Relaxed surfaces of NiGa2 (Im-3m)

Miller indices refer to the conventional cell with roughly a = 8.5 Å. A slab's termination, or an adsorbate's site, needn't be the most stable one. Unless it was free, the lattice is the bulk crystal's, which may come from another functional.

A (110) slab (28 Ga and 14 Ni atoms), relaxed in r2SCAN:
42
Lattice="7.2947 0 0 -2.4316 6.8775 0 0 0 25.8922" pbc="T T F"
Ga 3.647 0 7.471
Ga 1.497 2.241 7.925
Ga 3.366 4.636 7.925
Ni 3.875 2.215 8.093
Ni 0.988 4.663 8.093
Ga 6.121 1.378 8.432
Ga -1.258 5.499 8.432
Ni 0.686 1.012 9.936
Ni 4.177 5.866 9.936
Ni 2.432 3.439 10.03
Ga 4.84 3.409 9.991
Ga 0.023 3.469 9.991
Ga 3.118 1.109 10.097
Ga 1.745 5.769 10.097
Ga 6.032 0.836 11.414
Ga -1.168 6.041 11.414
Ga 1.601 2.317 11.977
Ga 3.263 4.561 11.977
Ni 4.124 2.248 12.074
Ni 0.739 4.63 12.074
Ga -1.216 3.439 12.927
Ga 3.647 0 12.965
Ni 5.602 1.191 13.818
Ni -0.739 5.686 13.818
Ga 0.831 1.122 13.915
Ga 4.032 5.755 13.915
Ga 3.695 2.603 14.478
Ga 1.168 4.275 14.478
Ga -0.687 2.33 15.795
Ga 5.55 4.548 15.795
Ni 0 0 15.862
Ga 4.887 0.03 15.901
Ga -0.023 6.847 15.901
Ni 1.746 2.427 15.956
Ni 3.117 4.45 15.956
Ga 3.605 2.06 17.46
Ga 1.258 4.817 17.46
Ni 5.851 1.224 17.799
Ni -0.988 5.653 17.799
Ga 0.935 1.197 17.968
Ga 3.928 5.68 17.968
Ga -1.216 3.439 18.422

A (110) slab (28 Ga and 14 Ni atoms), relaxed in r2SCAN with the first 14 atoms held:
42
Lattice="7.2947 0 0 -2.4316 6.8775 0 0 0 24.9963" pbc="T T F"
Ga 6.079 0.86 11.457
Ga -1.216 6.018 11.457
Ga 1.624 2.297 11.946
Ga 3.239 4.581 11.946
Ni 4.132 2.237 12.05
Ni 0.731 4.641 12.05
Ga 3.647 0 12.946
Ga -1.216 3.439 12.946
Ni 5.595 1.202 13.842
Ni -0.731 5.675 13.842
Ga 0.808 1.142 13.946
Ga 4.056 5.736 13.946
Ga 3.647 2.579 14.435
Ga 1.216 4.298 14.435
Ga 3.647 0 7.36
Ga -1.216 3.439 7.36
Ga 1.626 2.3 7.922
Ni 4.112 2.251 7.92
Ni 0.751 4.627 7.92
Ga 3.237 4.578 7.922
Ga 6.013 0.906 8.553
Ga -1.15 5.971 8.553
Ni 0.736 1.04 9.903
Ni 4.127 5.837 9.903
Ga 3.219 1.158 10.012
Ga 0.019 3.421 10.012
Ni 2.432 3.439 10.04
Ga 4.845 3.456 10.012
Ga 1.644 5.72 10.012
Ni 0 0 15.886
Ga 2.429 0.063 15.857
Ga -0.75 2.311 15.857
Ga 5.613 4.567 15.857
Ga 2.434 6.815 15.857
Ni 1.725 2.44 16.009
Ni 3.138 4.438 16.009
Ga 3.855 2.432 17.394
Ga 1.008 4.445 17.394
Ni 5.785 1.068 17.745
Ni -0.922 5.81 17.745
Ga 0.895 1.266 17.977
Ga 3.968 5.612 17.977

A (211) slab (42 Ga and 21 Ni atoms), relaxed in r2SCAN with the first 21 atoms held:
63
Lattice="7.2947 0 0 0 11.9122 0 0 0 23.4366" pbc="T T F"
Ga 3.647 2.978 10.429
Ni 0 5.956 10.429
Ga 2.423 5.956 10.429
Ga 4.872 5.956 10.429
Ga 3.647 8.934 10.429
Ga 6.079 1.489 11.288
Ga 6.079 10.423 11.288
Ni 0.731 0 11.463
Ga 3.239 0 11.584
Ni 5.595 3.874 11.631
Ga 0.808 3.978 11.571
Ga 0.808 7.934 11.571
Ni 5.595 8.038 11.631
Ga 1.624 1.978 12.726
Ni 4.132 2.082 12.665
Ga 6.487 5.956 12.713
Ni 4.132 9.83 12.665
Ga 1.624 9.934 12.726
Ni 1.7 5.956 12.833
Ga 3.647 4.467 13.008
Ga 3.647 7.445 13.008
Ga 6.993 0 6.812
Ga 2.239 0 7.128
Ni 4.601 0 7.205
Ga 0.875 2.546 7.23
Ga 0.875 9.366 7.23
Ga 5.557 2.046 7.796
Ga 5.557 9.866 7.796
Ga 3.839 4.455 7.996
Ga 3.839 7.457 7.996
Ga 0.889 5.956 8.079
Ni 3.152 2.044 8.18
Ni 5.683 5.956 8.222
Ni 3.152 9.868 8.18
Ni 1.753 3.898 9.153
Ni 1.753 8.014 9.153
Ga 6.54 3.898 9.263
Ga 6.54 8.014 9.263
Ga 4.164 0 9.399
Ni 6.602 0 9.356
Ga 1.25 1.518 9.7
Ga 1.25 10.394 9.7
Ga 4.866 0 13.735
Ga 6.272 2.938 13.72
Ga 6.272 8.974 13.72
Ga 0.012 0 13.808
Ni 2.441 0 13.879
Ni 3.086 5.956 14.795
Ni 0.863 1.887 15.067
Ga 3.352 2.043 15.115
Ga 3.352 9.869 15.115
Ni 0.863 10.025 15.067
Ga 1.736 4.133 15.341
Ga 7.121 5.956 15.283
Ga 1.736 7.779 15.341
Ga 4.602 4.487 15.733
Ga 4.602 7.426 15.733
Ni 6.749 3.677 15.859
Ni 6.749 8.235 15.859
Ni 4.141 0 16.032
Ga 6.007 1.441 16.225
Ga 6.007 10.471 16.225
Ga 1.698 0 16.317

A (111) slab (70 Ga and 35 Ni atoms), relaxed in r2SCAN with the first 36 atoms held:
105
Lattice="11.9122 0 0 5.9561 10.3162 0 0 0 26.1288" pbc="T T F"
Ga 9.934 5.736 11.046
Ga 13.89 5.736 11.046
Ga 11.912 9.161 11.046
Ni 3.874 2.237 11.122
Ni 8.038 2.237 11.122
Ni 5.956 5.843 11.122
Ga 5.956 3.439 11.844
Ga 0 0 11.862
Ni 11.912 6.877 11.853
Ni 2.082 1.202 12.585
Ni 9.83 1.202 12.585
Ni 5.956 7.912 12.585
Ga 11.912 4.594 12.661
Ga 9.934 8.019 12.661
Ga 13.89 8.019 12.661
Ga 4.467 0.86 13.069
Ga 7.445 0.86 13.069
Ga 2.978 3.439 13.069
Ga 8.934 3.439 13.069
Ga 4.467 6.018 13.069
Ga 7.445 6.018 13.069
Ga 11.912 2.284 13.477
Ga 7.934 9.174 13.477
Ga 15.89 9.174 13.477
Ni 9.83 5.675 13.553
Ni 13.994 5.675 13.553
Ni 11.912 9.282 13.553
Ni 0 0 14.285
Ga 5.956 3.439 14.294
Ga 11.912 6.877 14.276
Ni 5.956 1.034 15.016
Ni 3.874 4.641 15.016
Ni 8.038 4.641 15.016
Ga 1.978 1.142 15.092
Ga 9.934 1.142 15.092
Ga 5.956 8.032 15.092
Ga 5.956 3.439 7.008
Ni 0 0 7.301
Ga 1.927 1.113 7.844
Ga 9.985 1.113 7.844
Ga 5.956 8.091 7.844
Ni 5.956 1.092 7.86
Ni 3.924 4.612 7.86
Ni 7.989 4.612 7.86
Ga 10.247 4.152 8.264
Ga 13.577 4.152 8.264
Ga 8.719 6.798 8.264
Ga 15.105 6.798 8.264
Ga 10.384 9.682 8.264
Ga 13.44 9.682 8.264
Ga 3.985 2.301 8.507
Ga 7.927 2.301 8.507
Ga 5.956 5.715 8.507
Ni 11.912 2.389 8.681
Ni 8.025 9.122 8.681
Ni 15.799 9.122 8.681
Ga 11.912 6.877 9.325
Ga 0 0 9.529
Ni 5.956 3.439 9.552
Ni 11.912 4.477 10.057
Ni 9.833 8.078 10.057
Ni 13.991 8.078 10.057
Ga 5.956 1.17 10.287
Ga 3.991 4.573 10.287
Ga 7.921 4.573 10.287
Ga 10.439 2.565 10.655
Ga 13.385 2.565 10.655
Ga 7.441 7.758 10.655
Ga 16.383 7.758 10.655
Ga 8.914 10.309 10.655
Ga 14.91 10.309 10.655
Ga 10.441 4.284 15.439
Ga 13.383 4.284 15.439
Ga 8.93 6.901 15.439
Ga 14.894 6.901 15.439
Ga 10.401 9.448 15.439
Ga 13.423 9.448 15.439
Ga 3.991 2.304 15.863
Ga 7.921 2.304 15.863
Ga 5.956 5.708 15.863
Ni 11.912 2.363 16.052
Ni 8.003 9.135 16.052
Ni 15.822 9.135 16.052
Ni 5.956 3.439 16.581
Ga 11.912 6.877 16.713
Ga 0 0 16.822
Ni 11.912 4.459 17.377
Ni 9.818 8.087 17.377
Ni 14.007 8.087 17.377
Ga 5.956 1.153 17.686
Ga 3.977 4.581 17.686
Ga 7.935 4.581 17.686
Ga 3.232 0.06 17.887
Ga 8.681 0.06 17.887
Ga 1.668 2.769 17.887
Ga 10.244 2.769 17.887
Ga 4.393 7.487 17.887
Ga 7.52 7.487 17.887
Ga 10.082 5.821 18.14
Ga 13.742 5.821 18.14
Ga 11.912 8.991 18.14
Ni 3.917 2.262 18.272
Ni 7.995 2.262 18.272
Ni 5.956 5.793 18.272
Ga 5.956 3.439 19.12

A (100) slab (42 Ga and 21 Ni atoms), relaxed in r2SCAN:
63
Lattice="8.4232 0 0 0 8.4232 0 0 0 26.6148" pbc="T T F"
Ga 0.424 5.909 7.39
Ga 2.857 5.703 7.631
Ga 5.754 2.641 7.835
Ga 6.444 6.532 7.84
Ga 3.131 3.119 8.022
Ni 4.935 4.823 8.065
Ni 8.321 8.082 8.356
Ga 2.196 0.015 8.477
Ga 0.057 2.061 8.619
Ni 7.184 4.243 9.001
Ni 4.233 7.168 8.982
Ga 6.214 0.356 9.125
Ni 4.087 1.273 9.139
Ni 1.209 4.152 9.051
Ga 0.083 6.179 9.931
Ga 5.462 5.53 10.343
Ga 5.402 2.969 10.423
Ga 2.832 5.522 10.364
Ga 2.717 2.815 10.552
Ni 8.229 0.016 10.672
Ga 8.3 3.783 11.125
Ga 4.004 8.296 11.111
Ga 6.813 1.487 11.902
Ga 6.772 6.929 11.943
Ga 1.299 1.376 11.971
Ni 4.11 4.241 12.05
Ga 1.412 7.032 11.987
Ga 4.141 2.105 13.228
Ni 8.332 5.441 13.209
Ga 2.01 4.199 13.299
Ga 6.224 4.201 13.297
Ni 2.941 8.413 13.296
Ni 5.374 8.413 13.296
Ni 8.123 8.421 13.297
Ni 8.331 2.953 13.388
Ga 4.141 6.298 13.363
Ni 4.111 4.162 14.544
Ga 1.418 1.369 14.61
Ga 1.295 7.025 14.621
Ga 6.767 1.473 14.657
Ga 6.818 6.92 14.691
Ga 4.005 0.105 15.482
Ga 8.302 4.621 15.474
Ni 8.234 8.387 15.925
Ga 2.717 5.59 16.042
Ga 2.835 2.881 16.232
Ga 5.407 5.436 16.168
Ga 5.464 2.877 16.256
Ga 0.084 2.223 16.664
Ni 1.213 4.25 17.545
Ni 4.093 7.127 17.452
Ga 6.22 8.043 17.47
Ni 4.239 1.233 17.615
Ni 7.186 4.158 17.596
Ga 0.06 6.339 17.982
Ga 2.201 8.384 18.114
Ni 8.327 0.318 18.242
Ni 4.938 3.574 18.538
Ga 3.138 5.279 18.569
Ga 6.448 1.864 18.757
Ga 5.756 5.758 18.76
Ga 2.858 2.695 18.967
Ga 0.423 2.499 19.204

A (332) slab (84 Ga and 42 Ni atoms), relaxed in r2SCAN with the first 49 atoms held:
126
Lattice="11.9122 0 0 0 13.9683 0 0 0 25.9344" pbc="T T F"
Ni 2.082 11.047 11.084
Ni 9.83 11.047 11.084
Ni 5.956 6.349 11.171
Ga 2.978 13.333 11.171
Ga 8.934 13.333 11.171
Ni 2.082 1.652 11.259
Ni 9.83 1.652 11.259
Ga 4.467 10.794 11.62
Ga 7.445 10.794 11.62
Ni 0 7.495 11.712
Ga 0 2.961 11.761
Ga 3.978 7.614 11.768
Ga 7.934 7.614 11.768
Ga 0 12.267 11.774
Ga 5.956 4.241 12.364
Ga 1.978 8.894 12.371
Ga 9.934 8.894 12.371
Ni 5.956 9.013 12.427
Ga 5.956 13.547 12.377
Ga 1.489 5.714 12.518
Ga 10.423 5.714 12.518
Ni 3.874 0.888 12.88
Ni 8.038 0.888 12.88
Ga 2.978 3.175 12.967
Ga 8.934 3.175 12.967
Ni 0 10.159 12.967
Ni 3.874 5.461 13.055
Ni 8.038 5.461 13.055
Ga 1.489 0.635 13.416
Ga 10.423 0.635 13.416
Ni 5.956 11.305 13.507
Ga 5.956 2.109 13.57
Ga 5.956 6.771 13.557
Ga 1.978 11.424 13.564
Ga 9.934 11.424 13.564
Ga 0 3.388 14.173
Ga 0 8.05 14.16
Ga 3.978 12.703 14.167
Ga 7.934 12.703 14.167
Ni 0 12.822 14.223
Ga 4.467 9.524 14.314
Ga 7.445 9.524 14.314
Ni 2.082 4.697 14.675
Ni 9.83 4.697 14.675
Ni 5.956 0 14.763
Ga 2.978 6.984 14.763
Ga 8.934 6.984 14.763
Ni 2.082 9.271 14.851
Ni 9.83 9.271 14.851
Ga 0.086 1.92 6.983
Ni 10.177 3.308 7.741
Ni 1.904 3.428 7.74
Ni 5.995 12.714 7.889
Ga 2.937 5.509 7.971
Ga 4.221 2.881 8.075
Ga 7.81 3.083 8.136
Ga 0.052 4.852 8.208
Ga 4.065 13.907 8.163
Ga 7.925 13.902 8.197
Ni 0.029 13.823 8.271
Ga 5.881 5.901 8.646
Ga 2.01 1.196 8.711
Ga 9.988 1.169 8.758
Ni 6.005 1.335 8.765
Ga 5.977 10.631 8.835
Ga 1.508 12.162 8.966
Ga 10.423 12.171 8.966
Ni 3.815 7.191 9.318
Ni 7.95 7.212 9.414
Ga 8.709 9.444 9.439
Ga 3.211 9.476 9.429
Ni 0.084 2.554 9.472
Ni 3.884 11.814 9.451
Ni 8.05 11.802 9.458
Ni 5.961 3.594 9.725
Ga 10.231 6.79 9.788
Ga 1.517 7.118 9.884
Ga 5.889 8.398 9.855
Ga 9.969 3.808 10.047
Ga 1.986 3.826 10.139
Ga 5.964 13.14 10.075
Ga 7.864 5.032 10.486
Ga 0.006 9.715 10.481
Ga 0.011 0.452 10.643
Ga 4.065 5.027 10.58
Ni 0.008 5.253 10.619
Ga 4.5 1.875 10.727
Ga 7.433 1.874 10.719
Ga 4.489 4.433 15.169
Ga 7.411 4.439 15.18
Ni 11.906 1.091 15.319
Ga 11.901 5.899 15.274
Ga 7.872 1.29 15.353
Ga 4.026 1.291 15.458
Ga 11.909 10.601 15.452
Ga 9.934 2.526 15.796
Ga 1.938 2.545 15.89
Ga 5.94 7.189 15.961
Ga 6.029 11.901 16.134
Ga 10.399 13.175 16.053
Ga 1.685 13.511 16.139
Ni 5.952 2.684 16.169
Ni 3.849 8.509 16.443
Ni 8.044 8.494 16.448
Ni 11.827 3.825 16.464
Ga 8.673 10.819 16.543
Ni 3.967 13.085 16.521
Ga 3.268 10.846 16.558
Ni 8.107 13.107 16.632
Ga 1.513 8.121 16.991
Ga 10.378 8.119 16.992
Ga 5.947 9.531 17.02
Ni 5.904 4.942 17.105
Ga 1.955 5.21 17.176
Ga 9.876 5.173 17.234
Ga 6.043 0.418 17.284
Ga 4.13 6.449 17.629
Ni 11.885 6.466 17.636
Ga 11.866 1.524 17.723
Ga 7.708 6.436 17.65
Ga 4.102 3.336 17.795
Ga 7.688 3.492 17.862
Ga 8.996 0.836 17.959
Ni 9.996 2.936 18.182
Ni 1.741 3.076 18.183
Ga 11.817 4.426 18.958

A (321) slab (70 Ga and 35 Ni atoms), relaxed in r2SCAN:
105
Lattice="7.2947 0 0 -2.4316 18.1961 0 0 0 24.5588" pbc="T T F"
Ga -0.817 14.229 7.243
Ga 0.793 1.486 7.272
Ni 5.749 1.773 7.301
Ni 1.493 13.994 7.253
Ga 6.351 4.169 7.484
Ga 3.332 9.227 7.529
Ga 2.237 11.786 7.619
Ga 4.162 17.646 7.589
Ga 3.513 1.129 7.734
Ga 3.346 5.684 7.791
Ga 4.733 11.653 7.908
Ni -0.186 11.909 7.88
Ga 1.29 16.227 7.941
Ni 0.838 5.637 8.001
Ga -0.91 7.211 7.957
Ni -0.598 17.717 8.079
Ga 0.763 9.676 8.231
Ga 3.571 14.535 8.256
Ni 4.241 3.439 8.391
Ga 1.785 3.485 8.372
Ni 5.677 9.521 8.51
Ni 4.254 7.587 9.109
Ga 1.737 7.476 9.257
Ni -1.766 13.498 9.327
Ga -1.439 16.005 9.41
Ga 0.769 13.369 9.481
Ga 5.981 2.125 9.567
Ga 4.799 5.287 9.968
Ga 3.256 17.321 9.977
Ga 1.396 0.715 10.114
Ni 2.327 5.118 10.119
Ga -0.726 11.211 10.052
Ni 1.743 11.207 10.143
Ni 0.793 17.315 10.068
Ga -0.053 5.177 10.184
Ga 3.739 9.757 10.176
Ga 6.104 8.171 10.614
Ga 3.584 12.681 10.638
Ga 3.302 3.035 10.682
Ni 4.106 15.04 10.7
Ni 0.752 2.937 10.796
Ga 1.644 15.163 10.83
Ga 3.269 6.966 11.441
Ga 4.076 0.879 11.546
Ni 6.616 0.959 11.509
Ni 0.761 7.031 11.564
Ga 1.221 9.393 11.692
Ga -1.225 13.966 11.686
Ga 6.088 3.297 12.245
Ga 5.625 10.843 12.236
Ga 4.859 16.865 12.187
Ga 1.669 4.753 12.323
Ni 4.14 4.77 12.306
Ni 3.155 10.827 12.253
Ga 1.206 12.299 12.314
Ni 2.432 16.896 12.279
Ga 0.004 16.928 12.372
Ga 1.225 1.631 12.873
Ga 6.073 6.204 12.867
Ni -0.761 8.565 12.995
Ni 0.678 14.638 13.049
Ga 3.219 14.718 13.013
Ga 4.025 8.631 13.118
Ga 5.651 0.434 13.729
Ni -0.752 12.66 13.762
Ni 3.188 0.557 13.859
Ga 3.71 2.915 13.921
Ga 1.191 7.426 13.944
Ga 3.993 12.561 13.877
Ni 5.552 4.389 14.415
Ga 3.556 5.84 14.383
Ga 0.053 10.42 14.375
Ni 4.968 10.478 14.439
Ga -1.396 14.882 14.445
Ga 0.726 4.385 14.507
Ni 4.07 16.478 14.491
Ga 2.496 10.31 14.59
Ga 1.607 16.472 14.581
Ga 1.314 13.472 14.991
Ga 6.525 2.227 15.078
Ga -0.993 17.788 15.148
Ni 1.766 2.099 15.231
Ga 5.558 8.12 15.302
Ni 3.041 8.01 15.45
Ni 1.617 6.076 16.048
Ga 5.51 12.111 16.187
Ni 3.053 12.158 16.168
Ga 3.724 1.062 16.303
Ga -0.763 5.92 16.328
Ni -1.834 16.076 16.48
Ga 0.91 8.386 16.602
Ni -0.838 9.96 16.558
Ga 3.573 17.566 16.618
Ni 0.186 3.687 16.679
Ga 2.562 3.944 16.651
Ga 3.949 9.913 16.768
Ga 3.782 14.468 16.825
Ga 5.058 3.81 16.939
Ga 3.963 6.369 17.03
Ga 0.701 16.147 16.97
Ga 0.943 11.428 17.074
Ga 0.817 1.367 17.316
Ni 5.802 1.603 17.305
Ni 1.546 13.824 17.258
Ga -0.793 14.111 17.286

A (211) slab (84 Ga and 42 Ni atoms), relaxed in r2SCAN with the first 52 atoms held:
126
Lattice="7.2947 0 0 0 23.8243 0 0 0 24.2962" pbc="T T F"
Ga 3.647 2.978 10.429
Ni 0 5.956 10.429
Ga 2.423 5.956 10.429
Ga 4.872 5.956 10.429
Ga 3.647 8.934 10.429
Ga 3.647 14.89 10.429
Ni 0 17.868 10.429
Ga 2.423 17.868 10.429
Ga 4.872 17.868 10.429
Ga 3.647 20.846 10.429
Ga 6.079 1.489 11.288
Ga 6.079 10.423 11.288
Ga 6.079 13.401 11.288
Ga 6.079 22.335 11.288
Ni 0.731 0 11.463
Ni 0.731 11.912 11.463
Ga 3.239 0 11.584
Ni 5.595 3.874 11.631
Ga 0.808 3.978 11.571
Ga 0.808 7.934 11.571
Ni 5.595 8.038 11.631
Ga 3.239 11.912 11.584
Ni 5.595 15.786 11.631
Ga 0.808 15.89 11.571
Ga 0.808 19.846 11.571
Ni 5.595 19.95 11.631
Ga 1.624 1.978 12.726
Ni 4.132 2.082 12.665
Ga 6.487 5.956 12.713
Ni 4.132 9.83 12.665
Ga 1.624 9.934 12.726
Ga 1.624 13.89 12.726
Ni 4.132 13.994 12.665
Ga 6.487 17.868 12.713
Ni 4.132 21.742 12.665
Ga 1.624 21.846 12.726
Ni 1.7 5.956 12.833
Ni 1.7 17.868 12.833
Ga 3.647 4.467 13.008
Ga 3.647 7.445 13.008
Ga 3.647 16.379 13.008
Ga 3.647 19.357 13.008
Ga 0.009 0 13.867
Ni 2.432 0 13.867
Ga 4.854 0 13.867
Ga 6.079 2.978 13.867
Ga 6.079 8.934 13.867
Ga 0.009 11.912 13.867
Ni 2.432 11.912 13.867
Ga 4.854 11.912 13.867
Ga 6.079 14.89 13.867
Ga 6.079 20.846 13.867
Ga 7.023 -0.002 6.792
Ga 2.267 0.003 7.077
Ni 4.634 -0.002 7.199
Ga 0.888 2.592 7.222
Ga 0.893 21.242 7.212
Ga 5.579 2.05 7.781
Ga 5.584 21.774 7.779
Ga 3.86 4.396 7.979
Ga 0.858 5.86 8.043
Ga 3.691 7.274 8.007
Ga 3.722 16.524 7.994
Ga 3.88 19.431 7.985
Ga 2.828 11.91 8.126
Ga 0.88 17.961 8.054
Ni 3.171 2.026 8.154
Ni 5.674 5.938 8.197
Ni 5.686 17.888 8.212
Ni 3.178 21.81 8.157
Ni 3.07 9.613 8.307
Ni 3.07 14.204 8.308
Ga 5.246 10.394 8.501
Ga 5.253 13.435 8.498
Ga 0.923 10.203 9.147
Ni 1.776 3.855 9.173
Ni 1.619 7.88 9.209
Ga 6.45 8 9.192
Ga 0.926 13.618 9.166
Ga 6.462 15.816 9.176
Ni 1.628 15.944 9.206
Ni 1.786 19.97 9.15
Ni 6.599 0.002 9.348
Ga 6.55 3.891 9.262
Ga 6.563 19.942 9.26
Ga 4.163 0.012 9.39
Ni 6.662 11.908 9.508
Ga 1.275 1.474 9.666
Ga 1.263 22.337 9.668
Ga 1.156 4.482 14.63
Ga 1.169 7.443 14.628
Ni 3.064 17.872 14.788
Ga 5.563 5.944 14.906
Ni 3.127 5.954 14.949
Ga 3.176 2.066 15.034
Ga 3.163 9.839 15.036
Ni 0.656 2.101 15.124
Ni 0.646 9.81 15.146
Ni 0.803 13.837 15.09
Ga 3.264 13.964 15.12
Ga 1.505 16.162 15.13
Ga 1.509 19.578 15.149
Ga 3.276 21.781 15.104
Ni 0.812 21.9 15.087
Ga 4.473 16.345 15.798
Ga 4.48 19.387 15.795
Ni 6.656 15.577 15.989
Ni 6.656 20.168 15.99
Ni 4.052 0.018 16.1
Ni 6.556 3.93 16.142
Ni 6.548 7.97 16.139
Ni 4.04 11.892 16.084
Ga 1.552 11.819 16.243
Ga 6.898 17.87 16.17
Ga 1.573 0.096 16.254
Ga 5.866 1.56 16.317
Ga 5.847 10.35 16.311
Ga 6.004 13.257 16.303
Ga 6.036 22.507 16.289
Ga 4.147 3.906 16.516
Ga 4.142 8.007 16.517
Ga 1.543 3.364 17.074
Ni 5.092 5.958 17.097
Ga 1.539 8.538 17.084
Ga 0.164 5.953 17.219
Ga 2.703 5.958 17.505
